Relaxed structures from a DFT study of interstitial H near the interface of amorphous HfO2 on amorphous InGaZnO4

They can include metastable forms and reference structures, such as a clean host or a free molecule. Learned potentials proposed many of the starting structures, and made any amorphous part.

A periodic cell (Ga20Hf40In20O160Zn20), relaxed in r2SCAN:
260
Lattice="11 0 0 0 11 0 0 0 26.3517" pbc="T T T"
O 7.865 1.021 0.035
O 6.059 8.38 0.047
In 1.829 9.282 0.265
O 5.211 0.064 0.416
O 4.517 5.579 0.394
In 9.458 2.232 0.833
Ga 0.966 4.422 0.763
O 10.444 5.52 0.846
O 3.486 8.138 0.779
Zn 5.244 2.008 0.993
O 0.488 7.877 1.177
Zn 7.048 7.477 1.484
O 7.552 9.778 1.533
O 7.216 5.405 1.741
O 8.954 7.445 1.699
In 1.849 1.077 1.756
In 4.938 9.511 1.769
In 9.661 9.656 1.821
O 0.73 10.298 1.862
Zn 7.268 0.597 2.06
O 0.959 2.993 2.081
O 1.917 5.542 2.102
Ga 9.062 5.53 2.138
O 3.662 2.11 2.153
In 3.881 6.386 2.184
O 6.675 2.411 2.308
O 9.271 0.916 2.607
O 9.275 3.682 2.625
O 3.214 10.455 2.586
Ga 0.77 6.907 2.704
O 5.49 7.694 2.743
Zn 2.873 3.635 2.996
Zn 6.271 4.166 2.963
O 4.512 4.689 3.449
O 5.819 10.838 3.377
O 10.361 6.025 3.609
Ga 1.753 9.846 3.591
Zn 4.196 0.888 3.666
Zn 8.207 2.447 3.829
In 0.066 3.916 3.819
O 1.477 8.054 3.93
O 9.891 9.386 3.894
O 1.206 0.67 4.077
O 7.668 6.071 4.546
In 10.18 0.378 4.596
In 9.11 7.63 4.636
O 1.926 4.085 4.662
O 3.7 6.801 4.653
In 5.786 7.285 4.791
Ga 6.846 10.411 4.809
O 6.811 3.32 4.971
O 7.283 8.696 5.054
O 8.159 0.719 5.221
O 10.177 2.648 5.192
O 3.741 1.864 5.29
O 2.75 9.842 5.253
In 3.675 4.824 5.507
Ga 2.839 8.06 5.665
Ga 7.246 4.855 5.871
Zn 5.45 2.175 5.987
In 2.091 0.709 6.092
O 5.923 0.106 6.266
O 5.604 5.626 6.277
O 0.073 10.646 6.453
O 9.815 7.535 6.594
O 4.691 8.382 6.588
Ga 10.585 3.078 6.943
Zn 0.312 8.747 6.902
Ga 7.695 0.956 7.079
O 1.79 7.46 7.061
Ga 4.802 10.067 7.333
O 0.023 4.794 7.434
O 8.292 4.863 7.393
O 3.263 4.552 7.536
O 0.955 1.927 7.583
O 6.433 2.244 7.662
Ga 9.676 6.086 7.661
Zn 5.456 6.983 7.72
O 9.169 2.147 7.76
O 3.154 10.81 7.762
Zn 1.729 5.679 7.935
O 8.467 10.557 8.002
In 10.395 0.372 8.397
O 7.148 7.236 8.655
In 7.745 3.435 8.922
O 0.585 9.493 8.852
O 5.72 10.348 8.907
Zn 1.966 2.273 9.158
Ga 4.138 4.528 9.249
In 7.51 9.172 9.201
O 4.471 6.43 9.267
Ga 2.371 10.017 9.25
Zn 5.439 1.321 9.36
O 10.223 6.681 9.369
O 3.881 2.667 9.508
O 6.057 4.454 10.002
O 3.591 8.881 10
O 2.337 5.405 10.064
Ga 10.853 8.348 10.134
O 2.078 0.467 10.286
O 7.11 1.911 10.25
O 10.055 0.896 10.37
In 6.295 6.575 10.537
O 8.974 3.952 10.584
Ga 3.11 7.119 10.555
O 9.211 9.044 10.595
Ga 9.591 5.675 10.799
O 1.293 2.76 10.934
O 1.356 7.887 11.101
O 6.448 8.759 11.053
Ga 4.874 9.794 11.101
O 4.978 0.621 11.21
In 8.275 0.62 11.337
In 3.346 1.829 11.544
Zn 0.588 0.599 11.555
Ga 1.669 4.415 11.607
O 8.139 6.424 11.622
Zn 6.722 3.316 11.679
O 10.966 5.197 11.913
O 4.509 6.733 11.879
O 3.466 3.921 12.089
In 9.831 3.211 12.447
In 8.542 8.44 12.552
O 0.226 9.927 12.55
O 4.21 9.404 12.794
O 7.901 2.15 12.863
Ga 4.437 5.207 12.881
Ga 1.025 8.317 12.983
O 8.019 10.492 13.018
O 6.159 4.505 13.132
O 10.764 1.544 13.189
O 2.639 1.018 13.321
O 10.357 7.466 13.358
O 1.986 6.684 13.454
Zn 5.49 8.236 13.499
O 1.169 3.908 13.586
Zn 7.735 5.769 13.7
O 7.188 7.605 13.844
O 9.37 4.586 13.983
Zn 10.267 10.709 13.966
Hf 0.207 5.707 14.13
Zn 3.263 10.323 14.159
Hf 1.422 2.121 14.467
Hf 7.406 0.958 14.62
O 4.239 5.508 14.708
O 1.83 8.856 14.737
O 5.642 2.25 15.066
Hf 2.97 7.129 15.27
O 4.693 8.206 15.333
Hf 5.654 4.23 15.398
O 8.957 10.875 15.384
O 0.657 0.311 15.514
O 8.416 2.348 15.715
O 7.333 5.189 15.662
O 6.083 10.825 15.725
O 2.869 2.616 15.847
O 1.639 5.646 15.835
O 0.074 2.79 15.925
O 10.188 6.008 15.911
O 3.341 10.733 16.06
Hf 9.179 4.26 16.195
Hf 4.518 1.262 16.532
Hf 9.989 1.155 16.575
Hf 1.299 9.737 16.725
Hf 5.83 9.036 16.781
O 7.511 8.054 16.936
O 2.389 7.856 17.138
O 10.795 8.26 17.137
O 5.372 4.269 17.331
Hf 1.767 3.36 17.486
Hf 0.591 6.409 17.453
O 10.883 4.339 17.651
O 10.483 10.61 17.828
O 5.082 7.406 17.917
O 5.851 1.465 18.042
O 8.302 4.621 17.958
Hf 6.751 6.115 18.152
Hf 9.039 8.758 18.153
O 9.335 1.99 18.307
O 3.468 2.275 18.266
O 2.252 10.269 18.356
O 5.103 9.922 18.53
O 2.111 5.149 18.559
O 7.964 10.412 18.57
O 1.023 1.992 18.67
Hf 3.54 8.501 19.019
Hf 5.225 3.215 19.151
O 8.123 7.184 19.202
Hf 9.833 3.792 19.31
O 10.596 6.129 19.326
Hf 9.675 0.435 19.652
Hf 2.547 0.846 19.69
O 5.838 5.297 19.693
O 1.668 7.777 19.702
Hf 6.315 0.251 19.76
O 9.983 8.937 19.987
O 6.845 2.506 20.173
O 4.555 1.271 20.379
Hf 1.403 5.78 20.394
O 8.632 4.787 20.535
O 0.515 0.176 20.616
O 2.991 9.923 20.625
O 0.43 4.046 20.726
O 4.27 7.601 20.666
O 9.679 2.225 20.789
O 4.155 3.834 20.772
O 8.119 0.174 20.932
Hf 9.276 6.691 20.92
Hf 0.795 9.129 21.069
O 2.266 2.002 21.395
O 5.991 9.925 21.458
Hf 4.692 5.716 21.584
Hf 7.565 3.54 21.751
O 0.177 7.023 21.768
Hf 0.379 2.273 21.892
O 7.924 7.831 21.855
O 2.558 5.942 22.011
Hf 4.135 2.329 22.3
O 6.54 5.213 22.268
Hf 4.179 9.216 22.256
Hf 7.927 9.78 22.402
O 2.08 8.687 22.634
O 10.111 9.554 22.589
O 4.009 0.215 22.843
O 6.169 2.413 22.861
O 9.001 5.644 22.862
O 5.089 7.398 23.108
O 4.178 4.284 23.176
O 8.699 2.953 23.329
O 0.604 0.843 23.462
O 0.419 3.438 23.533
Hf 1.518 6.96 23.498
Hf 7.315 6.712 23.568
O 8.546 0.111 24.016
O 7.333 8.742 24.124
O 3.292 2.156 24.307
Hf 9.702 4.494 24.445
Hf 10.434 10.421 24.402
O 6.137 0.279 24.504
Hf 7.304 1.992 24.581
O 3.944 9.249 24.566
O 0.098 6.067 24.676
O 2.963 6.298 24.729
O 5.945 5.816 24.845
Hf 4.136 0.237 24.859
Hf 1.193 2.104 24.994
O 0.622 8.649 24.957
Hf 4.024 4.278 25.136
O 8.538 6.298 25.266
Hf 4.604 7.37 25.279
O 5.604 3.009 25.694
O 8.265 3.58 25.722
Hf 7.267 10.03 25.766
O 10.808 0.847 25.949
O 10.807 3.352 25.963
O 2.298 3.701 26.045
O 9.334 9.312 25.965
O 2.377 0.371 26.072
Hf 10.154 7.303 26.055
Zn 6.817 4.814 26.281

A periodic cell (Ga40HHf80In40O320Zn40, charge -1), relaxed in HSE06:
521
Lattice="11 11 0 -11 11 0 0 0 26.3517" pbc="T T T"
O 7.864 12.064 0.045
O -4.924 8.353 0.093
O 6.025 8.487 0.131
In -9.248 9.366 0.177
In 1.656 9.396 0.229
O -5.709 11.042 0.446
O 4.354 16.708 0.422
O 5.159 11.166 0.475
O -7.564 8.293 0.648
O 3.396 8.46 0.635
O -5.944 15.068 0.565
Ga 0.897 4.346 0.715
Ga 0.799 15.33 0.705
H 4.456 6.296 0.799
In -1.5 2.187 0.878
O -0.571 5.64 0.918
In -1.424 13.032 0.904
Zn -5.791 13.068 0.938
O -0.631 16.628 0.911
Zn 5.227 13.08 1.009
O 0.178 8.015 1.123
O 0.225 18.982 1.081
O -3.358 9.753 1.548
O 7.701 9.806 1.507
Zn -4.013 7.52 1.63
Zn 7.004 7.622 1.639
O -3.797 5.449 1.695
O -3.763 16.572 1.68
In -6.169 9.579 1.808
In 4.803 9.643 1.799
O -10.241 10.307 1.81
O 1.902 5.417 1.923
In -1.306 9.571 1.895
O 0.735 10.344 1.868
In -9.115 12.048 1.922
In 1.9 12.07 1.928
O 1.834 16.358 1.947
In -1.259 20.547 1.854
O 0.806 2.881 1.999
Zn -3.772 11.589 2.028
Zn 7.272 11.616 2.05
O 0.714 13.83 1.964
Ga -1.985 5.528 2.249
O -7.357 13.108 2.243
O 3.648 13.199 2.216
In 3.623 17.627 2.162
O 6.634 13.466 2.342
Ga -2.006 16.548 2.297
In 3.64 6.744 2.351
Ga 0.65 6.765 2.418
O -2.203 7.458 2.35
O -4.394 13.411 2.377
Zn -5.063 15.264 2.385
Ga 0.644 17.764 2.427
O -2.169 18.52 2.372
O -1.744 3.69 2.637
O -1.743 11.806 2.616
O 9.25 11.923 2.661
O -1.783 14.685 2.666
Zn 2.983 3.805 2.837
O -5.662 7.758 2.774
O -7.803 10.419 2.827
O 5.4 7.906 2.854
O 3.19 10.492 2.866
Zn 2.949 14.839 2.878
Zn 6.194 15.247 2.9
O 1.948 7.86 3.12
O 1.978 18.809 3.107
O -5.154 10.838 3.406
O 5.871 10.912 3.39
O 4.513 4.928 3.469
O 4.512 15.928 3.469
O -0.504 5.939 3.639
Ga -9.388 9.601 3.566
Ga 1.582 9.655 3.58
O -0.515 16.936 3.64
Zn -6.769 11.919 3.727
Zn 4.237 11.973 3.728
In 0.136 3.865 3.792
Zn 8.161 13.474 3.823
Zn -3.017 13.611 3.792
In 0.092 14.844 3.79
O -0.668 9.317 3.948
O -0.619 20.326 3.922
O -9.773 11.608 4.094
O 1.202 11.645 4.112
O -3.326 5.99 4.54
In -1.874 7.614 4.528
In -1.834 18.641 4.544
O 2.033 4.047 4.552
In -0.832 11.427 4.595
In 10.205 11.401 4.59
O 1.991 15.033 4.566
O -3.268 17.022 4.586
In -5.214 7.174 4.731
In 5.866 7.212 4.754
Ga 6.851 10.407 4.832
O 3.715 6.883 4.891
Ga -4.162 10.373 4.85
O -3.724 8.637 4.979
O 7.339 8.694 5.011
O 6.797 14.273 5.042
O 3.682 17.848 4.974
O -0.76 2.655 5.194
O -2.825 11.64 5.249
O 8.194 11.682 5.243
O -0.75 13.641 5.218
O -4.16 14.202 5.239
O -8.945 9.425 5.434
O 2.055 9.456 5.427
O -7.258 12.665 5.434
O 3.742 12.731 5.422
In 3.674 4.869 5.506
In 3.625 15.846 5.544
Ga -3.732 4.819 5.897
Ga -3.728 15.828 5.904
Ga 3.015 8.044 6.088
In -8.98 11.603 6.09
In 2.007 11.638 6.09
Zn -5.587 13.145 6.125
Zn 5.447 13.171 6.071
Ga -7.991 8.033 6.151
O -5.358 5.612 6.307
O 5.654 5.663 6.29
O -5.018 11.071 6.346
O 5.981 11.104 6.319
O -1.079 7.508 6.472
O -0.043 10.756 6.5
O -1.06 18.516 6.49
O -0.038 21.754 6.5
O -6.247 8.479 6.743
O 4.754 8.495 6.709
Zn 0.394 8.806 6.743
Zn 0.402 19.807 6.778
Ga -0.351 3.052 6.944
Ga -0.361 14.055 6.96
Ga -3.267 11.98 7.08
Ga 7.747 11.982 7.086
O 1.838 7.428 7.338
O 0.081 4.766 7.429
O -2.665 4.898 7.406
O 0.069 15.769 7.448
O -2.68 15.916 7.438
O 1.833 18.443 7.415
O 3.33 4.527 7.532
Ga -6.125 10.147 7.491
Ga 4.875 10.165 7.457
O 1.003 1.92 7.608
Ga -1.23 6.092 7.586
O 1 12.924 7.618
O 3.292 15.516 7.567
Ga -1.242 17.097 7.599
Zn -5.448 6.963 7.727
Zn 5.54 6.989 7.728
O -7.872 10.699 7.714
O 3.133 10.725 7.696
O 6.483 13.248 7.714
O -1.797 2.177 7.768
O -4.55 13.196 7.78
O -1.812 13.174 7.772
Zn 1.769 5.612 8.045
O -2.558 10.606 8.098
O 8.451 10.606 8.085
Zn 1.745 16.617 8.092
In -0.615 11.381 8.43
In 10.392 11.39 8.435
O -3.823 7.29 8.704
O 7.168 7.308 8.7
O 0.597 9.524 8.834
O 0.583 20.538 8.848
In -3.195 3.459 8.932
In -3.207 14.452 8.932
O 5.737 10.417 9.031
O -5.269 10.393 9.072
Zn 2.025 2.26 9.168
Ga 4.207 4.539 9.238
Ga 2.372 10.003 9.245
Zn 2.036 13.261 9.168
O 4.5 6.444 9.255
O -0.763 6.665 9.333
In -3.448 9.197 9.276
In 7.543 9.213 9.273
Ga -8.636 9.993 9.265
Ga 4.204 15.538 9.255
O 4.506 17.436 9.264
O -0.765 17.671 9.344
Zn -5.494 12.389 9.468
Zn 5.508 12.391 9.454
O -7.079 13.697 9.556
O 3.94 13.69 9.554
O -7.383 8.901 10.026
O 3.619 8.906 10.012
O -4.903 15.489 9.992
O 6.108 15.486 10.001
O 2.391 5.395 10.089
Ga -0.105 8.322 10.062
O 2.396 16.396 10.115
Ga -0.117 19.328 10.071
O -8.856 11.469 10.286
O 2.159 11.467 10.281
O -3.822 12.967 10.322
O 7.178 12.963 10.297
O -0.899 11.9 10.395
O 10.089 11.903 10.398
In 6.315 6.604 10.544
Ga 3.145 7.133 10.533
Ga 3.147 18.134 10.547
O -1.999 3.962 10.621
In -4.682 6.602 10.552
O -1.727 9.012 10.601
O -1.999 14.96 10.616
O -1.74 20.02 10.603
Ga -1.389 5.69 10.786
Ga -1.389 16.685 10.79
O 1.339 2.757 10.947
O 1.36 13.751 10.951
O 1.38 7.884 11.072
O -4.519 8.773 11.098
O 6.468 8.781 11.088
Ga -6.088 9.843 11.101
Ga 4.897 9.837 11.112
O 1.376 18.896 11.073
O -5.982 11.674 11.305
O 5.03 11.663 11.3
In -2.657 11.682 11.38
In 8.333 11.689 11.387
Ga 1.687 4.416 11.614
O -2.838 6.433 11.616
Zn -10.361 11.607 11.56
Zn 0.653 11.605 11.553
In 3.385 12.846 11.573
In -7.631 12.853 11.572
Ga 1.701 15.406 11.633
O -2.842 17.432 11.613
Zn -4.224 14.357 11.709
Zn 6.787 14.371 11.701
O -0.01 5.22 11.904
O -6.464 6.733 11.873
O 4.529 6.734 11.861
O -0.006 16.208 11.901
O 3.455 3.923 12.166
O 3.483 14.915 12.159
In -1.131 3.254 12.486
In -2.427 8.445 12.536
In -1.132 14.242 12.471
In -2.428 19.452 12.537
O 0.299 9.95 12.569
O 0.278 20.95 12.573
O -6.759 9.426 12.789
O 4.229 9.416 12.796
Ga 4.442 5.231 12.882
O -3.057 13.172 12.909
O 7.935 13.181 12.906
Ga 4.456 16.226 12.89
Ga 1.042 8.317 12.957
O -2.905 10.506 13.011
O 8.087 10.513 13.021
Ga 1.036 19.322 12.955
O -4.837 15.532 13.138
O -0.235 1.561 13.188
O -0.222 12.562 13.184
O 6.178 15.535 13.155
O -8.373 12.022 13.317
O 2.642 12.023 13.321
O -0.626 18.481 13.345
O -0.623 7.487 13.358
O 1.999 17.701 13.448
O 1.997 6.698 13.458
Zn -5.475 8.276 13.506
Zn 5.524 8.278 13.514
O 1.128 3.913 13.592
O 1.157 14.915 13.588
Zn -3.254 5.804 13.728
Zn -3.252 16.8 13.698
O -3.774 7.641 13.837
O 7.225 7.64 13.83
O -1.623 4.62 13.996
Zn -0.72 10.722 13.951
Zn 10.27 10.727 13.961
O -1.613 15.611 13.979
Hf 0.217 5.731 14.138
Zn -7.743 10.325 14.14
Hf 0.221 16.728 14.121
Zn 3.256 10.324 14.152
Hf 1.417 2.122 14.463
Hf 1.426 13.121 14.461
Hf -3.573 11.972 14.629
Hf 7.425 11.98 14.641
O 4.253 5.529 14.709
O 1.839 8.853 14.747
O 4.25 16.52 14.716
O 1.836 19.856 14.739
O -5.342 13.267 15.068
O 5.655 13.264 15.079
Hf 2.978 7.143 15.274
O -6.295 8.209 15.332
O 4.706 8.214 15.338
Hf 2.977 18.142 15.267
O -2.029 10.893 15.385
O 8.967 10.902 15.4
Hf -5.337 15.245 15.389
Hf 5.661 15.242 15.403
O -10.339 11.32 15.521
O 0.669 11.316 15.515
O -3.656 16.188 15.636
O -3.666 5.201 15.683
O -4.916 10.829 15.708
O 6.089 10.836 15.725
O -2.56 13.359 15.717
O 8.434 13.365 15.735
O 1.641 5.665 15.835
O -8.129 13.63 15.827
O 2.871 13.622 15.839
O 1.638 16.666 15.819
O 0.091 2.798 15.93
O -0.8 6.014 15.921
O 0.097 13.794 15.925
O -0.804 17.017 15.9
O -7.661 10.741 16.048
O 3.348 10.74 16.057
Hf -1.819 4.278 16.206
Hf -1.822 15.276 16.18
Hf -6.486 12.266 16.504
Hf 4.511 12.27 16.524
Hf -0.994 1.168 16.593
Hf -0.993 12.161 16.573
Hf -9.698 9.73 16.711
Hf 1.301 9.731 16.718
Hf -5.168 9.041 16.782
Hf 5.827 9.048 16.791
O -3.494 8.053 16.932
O 7.503 8.057 16.942
O 2.397 7.857 17.142
O -0.195 8.253 17.14
O 2.389 18.852 17.133
O -0.205 19.262 17.129
O -5.607 15.305 17.327
O 5.367 15.275 17.334
Hf 0.586 17.411 17.438
Hf 1.758 3.356 17.467
Hf 0.598 6.403 17.466
Hf 1.751 14.351 17.471
O -0.129 15.341 17.639
O -0.128 4.333 17.655
O -0.53 10.597 17.815
O 10.461 10.601 17.825
O -5.913 7.413 17.919
O 5.086 7.412 17.921
O -2.7 15.64 17.939
O -2.699 4.621 17.969
O -5.164 12.459 18.012
O 5.825 12.468 18.041
Hf -1.962 8.745 18.138
Hf -1.965 19.765 18.14
Hf -4.261 6.106 18.161
O -7.53 13.287 18.232
Hf -4.26 17.123 18.17
O -1.666 1.985 18.318
O -8.75 10.244 18.346
O 2.249 10.258 18.349
O -1.676 12.98 18.285
O 3.449 13.284 18.255
O -5.902 9.921 18.524
O 5.088 9.919 18.53
O 2.085 16.147 18.547
O 1.036 1.95 18.605
O 2.091 5.144 18.555
O -3.044 10.396 18.556
O 7.942 10.407 18.567
O 1.013 12.97 18.632
Hf -7.46 8.501 19.031
Hf 3.523 8.495 19.023
Hf -5.781 14.214 19.12
O -2.88 7.173 19.191
Hf 5.189 14.212 19.151
O -2.889 18.203 19.212
Hf -1.179 3.794 19.322
O -0.415 6.1 19.338
Hf -1.186 14.783 19.287
O -0.423 17.14 19.312
Hf -1.343 11.416 19.634
Hf -8.451 11.838 19.648
O -5.173 5.28 19.696
O 1.655 7.749 19.692
Hf -4.691 11.254 19.733
Hf 9.645 11.415 19.654
Hf 2.523 11.838 19.683
O -5.147 16.291 19.712
O 1.658 18.776 19.692
Hf 6.287 11.255 19.753
O -1.018 8.893 19.965
O -1.031 19.964 19.971
O -4.139 13.513 20.088
O 6.81 13.492 20.163
O -6.447 12.278 20.332
Hf 1.382 5.762 20.4
O 4.522 12.278 20.364
Hf 1.36 16.77 20.369
O -2.372 15.789 20.516
O -2.371 4.78 20.564
O -8.022 9.935 20.621
O 2.969 9.918 20.619
O -10.5 11.174 20.601
O 0.496 11.154 20.598
O 0.435 4.012 20.707
O -6.754 7.594 20.67
O 4.24 7.579 20.658
O -1.312 13.198 20.721
O -6.853 14.839 20.74
O 0.396 15.039 20.717
O -1.317 2.201 20.776
O 4.141 14.842 20.785
Hf -1.742 6.708 20.923
O -2.897 11.141 20.916
O 8.083 11.167 20.929
Hf -1.763 17.691 20.923
Hf 0.787 20.127 21.034
Hf 0.766 9.101 21.07
O -8.735 12.989 21.333
O -5.042 9.929 21.439
O 5.965 9.923 21.439
O 2.228 13.009 21.37
Hf 4.675 5.705 21.59
Hf 4.653 16.726 21.596
Hf -3.512 3.544 21.729
Hf -3.474 14.537 21.698
O 0.146 18.029 21.741
O 0.178 6.99 21.763
O -3.124 7.835 21.839
Hf 0.381 2.222 21.859
Hf 0.34 13.245 21.877
O -3.121 18.812 21.885
O 2.554 5.877 22.03
O 2.523 16.934 21.981
Hf 4.162 9.235 22.244
Hf -6.879 13.329 22.246
O -4.506 5.211 22.274
Hf -6.846 9.253 22.294
Hf 4.085 13.344 22.31
O -4.497 16.196 22.308
Hf -3.186 9.779 22.411
Hf 7.875 9.769 22.396
O -0.884 9.508 22.541
O 2.088 8.636 22.607
O 2.066 19.684 22.601
O -0.955 20.54 22.56
O -4.803 13.316 22.702
O 4.001 11.25 22.833
O -6.962 11.267 22.843
O -2.077 16.64 22.85
O -2.041 5.673 22.87
O 6.111 13.429 22.866
O -5.907 7.426 23.098
O 5.054 7.38 23.087
O -2.261 13.86 23.16
O -6.758 15.237 23.178
O 4.127 15.306 23.206
O -2.377 2.94 23.285
O 0.561 0.806 23.432
O 0.613 11.814 23.438
Hf 1.506 17.957 23.449
O 0.326 3.377 23.512
Hf 1.578 6.916 23.501
O 0.366 14.391 23.529
Hf -3.737 6.709 23.561
Hf -3.809 17.718 23.582
O -2.41 11.124 23.927
O 8.484 11.087 24.01
O -3.592 8.671 24.148
O 7.199 8.758 24.114
O -7.906 13.174 24.161
Hf -0.586 10.389 24.323
O 3.225 13.141 24.286
Hf -1.4 15.396 24.311
Hf -1.34 4.429 24.363
Hf 10.37 10.404 24.358
O -4.771 11.009 24.383
Hf -3.709 12.843 24.444
O -7.017 9.318 24.514
O 3.97 9.307 24.454
O 0.101 6.008 24.605
O 6.098 11.323 24.571
Hf 7.235 13.036 24.599
O 0.064 17.004 24.583
O 2.946 17.357 24.687
O -5.116 5.854 24.873
O 2.955 6.343 24.858
O 0.622 8.611 24.882
Hf 4.104 11.281 24.864
Hf -6.768 11.386 24.853
O 0.609 19.624 24.872
Hf 1.144 2.056 24.988
O 5.79 5.919 24.999
Hf 1.165 13.072 24.993
Hf -6.956 15.004 25.133
O -5.673 13.257 25.216
Hf 3.956 15.379 25.168
O -2.531 17.336 25.248
O -2.484 6.282 25.285
Hf -6.425 7.463 25.286
Hf 4.532 7.522 25.313
O -3.012 14.609 25.385
O -2.777 3.594 25.655
O 5.533 14.081 25.703
Hf -3.71 9.951 25.799
Hf 7.28 10.04 25.771
Hf -0.851 18.264 25.848
O -0.237 0.793 25.909
O -0.276 3.36 25.947
Hf -0.838 7.281 25.861
O -1.67 9.252 25.904
O -0.189 11.773 25.898
O -0.393 14.329 25.936
O -1.713 20.219 25.859
O 2.238 3.659 25.979
O 2.176 14.719 25.967
O -8.58 11.424 26.085
O 2.371 11.438 26.117
Zn -4.135 4.884 26.237
Zn -4.134 15.901 26.248
O -3.103 12.024 26.345
